Relaxed point defects in Al2CdSiSb4 (I-42m)

Each is one defect in a periodic cell, named by the atoms that it adds and removes. Nearby atoms may have rearranged, and its site needn't be the most stable one. Unless it was free, the lattice is the bulk crystal's, which may come from another functional.

One interstitial H atom (Al12Cd6HSb24Si6, charge +1), loosely relaxed in r2SCAN+rVV10:
49
Lattice="3.1217 -9.365 -6.0524 3.1217 9.365 -6.0524 9.365 -3.1217 6.0524" pbc="T T T"
Al 6.249 -3.142 -9.054
Al 9.44 -0.067 -8.961
Al 6.172 3.192 -8.977
Sb 4.752 -4.755 -7.545
Sb 7.693 -1.482 -7.546
Sb 4.764 1.456 -7.546
Si 6.306 -6.188 -6.084
Cd 3.126 -3.094 -6.004
Cd 9.371 -3.11 -6.024
Si 6.245 0.003 -6.017
Si 12.481 -0.014 -6.001
Cd 3.113 3.117 -6.03
Cd 9.363 3.122 -6.003
Si 6.223 6.229 -6.003
H 3.998 -8.551 -5.243
Sb 7.726 -4.751 -4.468
Sb 4.777 -1.46 -4.48
Sb 11.004 -1.471 -4.477
Sb 7.718 1.472 -4.486
Sb 4.761 4.748 -4.488
Sb 13.884 -4.834 -4.431
Sb 4.992 -7.5 -4.272
Al 9.372 -6.245 -2.996
Al 6.237 -3.11 -2.986
Al 12.458 -3.115 -2.98
Al 3.118 0.02 -3.018
Al 9.354 -0.002 -2.993
Al 6.251 3.116 -2.999
Al 12.467 3.099 -3.008
Al 9.337 6.222 -3.01
Sb 10.79 -10.799 -1.55
Sb 1.687 -1.692 -1.55
Sb 7.915 -7.879 -1.463
Sb 4.598 -4.576 -1.47
Sb 10.826 -4.596 -1.486
Sb 7.888 -1.65 -1.494
Sb 4.608 1.632 -1.508
Sb 10.824 1.642 -1.495
Sb 7.88 4.586 -1.487
Cd 12.151 5.912 -0.289
Si 9.351 -3.126 0.028
Cd 6.239 -0.016 0.038
Si 9.327 3.084 0.03
Sb 10.832 -7.882 1.546
Sb 7.89 -4.593 1.569
Sb 4.586 -1.662 1.554
Sb 10.829 -1.652 1.552
Sb 7.869 1.624 1.572
Al 9.384 0 3.044

One interstitial H atom (Al12Cd6HSb24Si6, charge -1), loosely relaxed in r2SCAN+rVV10:
49
Lattice="3.1217 -9.365 -6.0524 3.1217 9.365 -6.0524 9.365 -3.1217 6.0524" pbc="T T T"
Cd 6.2 -0.017 -12.012
Al 6.311 -3.066 -9.058
Al 9.414 0.024 -9.007
Sb 4.746 -4.679 -7.635
Sb 7.792 -1.471 -7.504
Sb 4.8 1.499 -7.539
Si 5.736 -6.768 -6.548
Cd 3.132 -3.093 -6.012
Si 6.279 0.013 -6.03
Cd 3.135 3.15 -6.022
Cd 9.28 -3.22 -5.837
Sb 7.511 -4.98 -4.637
Sb 13.93 -4.788 -4.463
Sb 4.839 -1.499 -4.51
Sb 11.032 -1.461 -4.503
Sb 7.762 1.507 -4.507
Sb 4.809 4.809 -4.514
Sb 4.715 -7.766 -4.398
Al 9.316 -6.096 -3.085
Al 6.389 -3.173 -3.09
Al 3.198 0.008 -3.055
Al 3.142 -6.189 -2.968
Al 12.504 -3.086 -2.982
Al 9.405 0.028 -3.007
Al 6.321 3.195 -3.018
Sb 4.704 1.63 -1.604
Sb 10.887 -10.783 -1.494
Sb 7.961 -7.832 -1.524
Sb 10.852 -4.567 -1.499
Sb 4.645 -4.521 -1.526
Sb 1.684 -1.577 -1.491
Sb 7.924 -1.629 -1.521
Sb 10.867 1.696 -1.51
Sb 7.911 4.676 -1.468
H 1.742 1.715 -1.346
Si 9.381 -9.337 0.017
Cd 6.279 -6.203 0
Si 3.158 -3.078 0.008
Si 9.401 -3.076 0.017
Cd 6.271 0 0.013
Si 9.356 3.131 0.014
Sb 7.839 1.704 1.532
Sb 10.849 -7.869 1.575
Sb 7.919 -4.546 1.558
Sb 4.618 -1.612 1.567
Sb 10.86 -1.612 1.571
Al 9.358 0.089 3.001
Al 9.406 -6.182 3.061
Al 6.281 -3.068 3.068

One interstitial H atom (Al24Cd12HSb48Si12, atomic moments summing to 0.4 μB), loosely relaxed in r2SCAN+rVV10:
97
Lattice="-9.365 -9.365 -6.0524 9.365 -9.365 -6.0524 6.2433 -6.2433 12.1048" pbc="T T T"
H 0.962 -17.768 -11.324
Sb 1.989 -16.738 -10.169
Al -0.099 -15.571 -8.987
Sb 1.459 -13.949 -7.565
Cd 3.102 -15.626 -6.062
Cd 3.108 -9.373 -6.051
Si -0.005 -12.465 -6.035
Si 6.215 -12.514 -6.048
Sb 4.771 -20.197 -4.523
Sb 1.459 -17.268 -4.519
Sb 4.742 -13.982 -4.521
Sb -1.471 -13.948 -4.514
Sb 7.668 -11.064 -4.49
Sb -4.759 -11.019 -4.535
Sb 1.462 -11.007 -4.506
Sb -1.477 -7.709 -4.512
Sb 4.756 -7.716 -4.526
Al 3.114 -18.739 -3.024
Al -0.007 -15.609 -3.024
Al 6.229 -15.621 -3.027
Al -3.119 -12.484 -3.015
Al 3.107 -12.494 -3.024
Al 9.358 -12.519 -3.024
Al -0.006 -9.358 -3.015
Al 6.212 -9.37 -3.026
Al -3.135 -6.235 -3.028
Al 3.113 -6.243 -3.025
Al -6.203 -9.458 -2.935
Sb 4.561 -23.288 -1.567
Sb 4.589 -17.097 -1.531
Sb 7.881 -14.154 -1.536
Sb 1.644 -14.145 -1.531
Sb 10.806 -10.883 -1.505
Sb -1.646 -10.835 -1.521
Sb 4.581 -10.844 -1.531
Sb -4.583 -7.898 -1.518
Sb 1.649 -7.89 -1.529
Sb 7.839 -7.923 -1.5
Sb -1.652 -4.588 -1.532
Sb 4.596 -4.597 -1.534
Cd 6.257 -18.732 -0.004
Si -3.12 -15.593 0
Si 3.126 -15.612 -0.006
Si 9.349 -15.619 0
Cd 0.008 -12.481 -0.003
Cd 6.248 -12.485 -0.014
Cd 12.485 -12.506 0.027
Si -3.106 -9.358 0.018
Si 3.119 -9.361 0.001
Si 9.354 -9.374 0.011
Cd -0.003 -6.238 -0.009
Cd 6.223 -6.233 0.034
Si 3.127 -3.129 0.003
Sb 4.579 -20.374 1.517
Sb 1.649 -17.082 1.518
Sb 7.893 -17.089 1.541
Sb 10.816 -14.154 1.532
Sb -1.647 -14.127 1.523
Sb 4.61 -14.145 1.509
Sb 1.655 -10.833 1.528
Sb 7.885 -10.843 1.534
Sb -1.642 -7.877 1.529
Sb 4.579 -7.896 1.544
Sb 1.652 -4.596 1.524
Al 3.118 -18.721 3.029
Al 9.368 -18.747 3.027
Al 0.015 -15.593 3.007
Al 6.238 -15.615 3.027
Al 12.469 -15.621 3.022
Al -3.113 -12.472 3.013
Al 3.142 -12.493 3.001
Al 9.355 -12.496 3.029
Al 6.241 -9.365 3.03
Al 0.005 -9.346 3.01
Al 3.113 -6.24 3.036
Sb -1.434 -17.283 4.48
Sb 4.761 -17.251 4.529
Sb 11.008 -17.263 4.531
Sb 1.494 -13.953 4.495
Sb 7.706 -13.965 4.523
Sb -1.472 -10.989 4.49
Sb 4.773 -11.021 4.512
Sb 10.998 -11.017 4.52
Sb 1.469 -7.708 4.523
Sb 7.707 -7.709 4.523
Sb 4.765 -4.766 4.522
Cd 3.12 -15.588 6.049
Si 6.234 -12.494 6.05
Si 0.056 -12.423 6.011
Cd 3.15 -9.337 6.032
Si 12.466 -12.483 6.057
Cd 9.352 -9.363 6.051
Sb 1.515 -10.97 7.569
Sb 7.708 -11.027 7.572
Sb 4.781 -7.698 7.58
Al 6.239 -9.373 9.064
Cd 6.052 -6.435 11.915
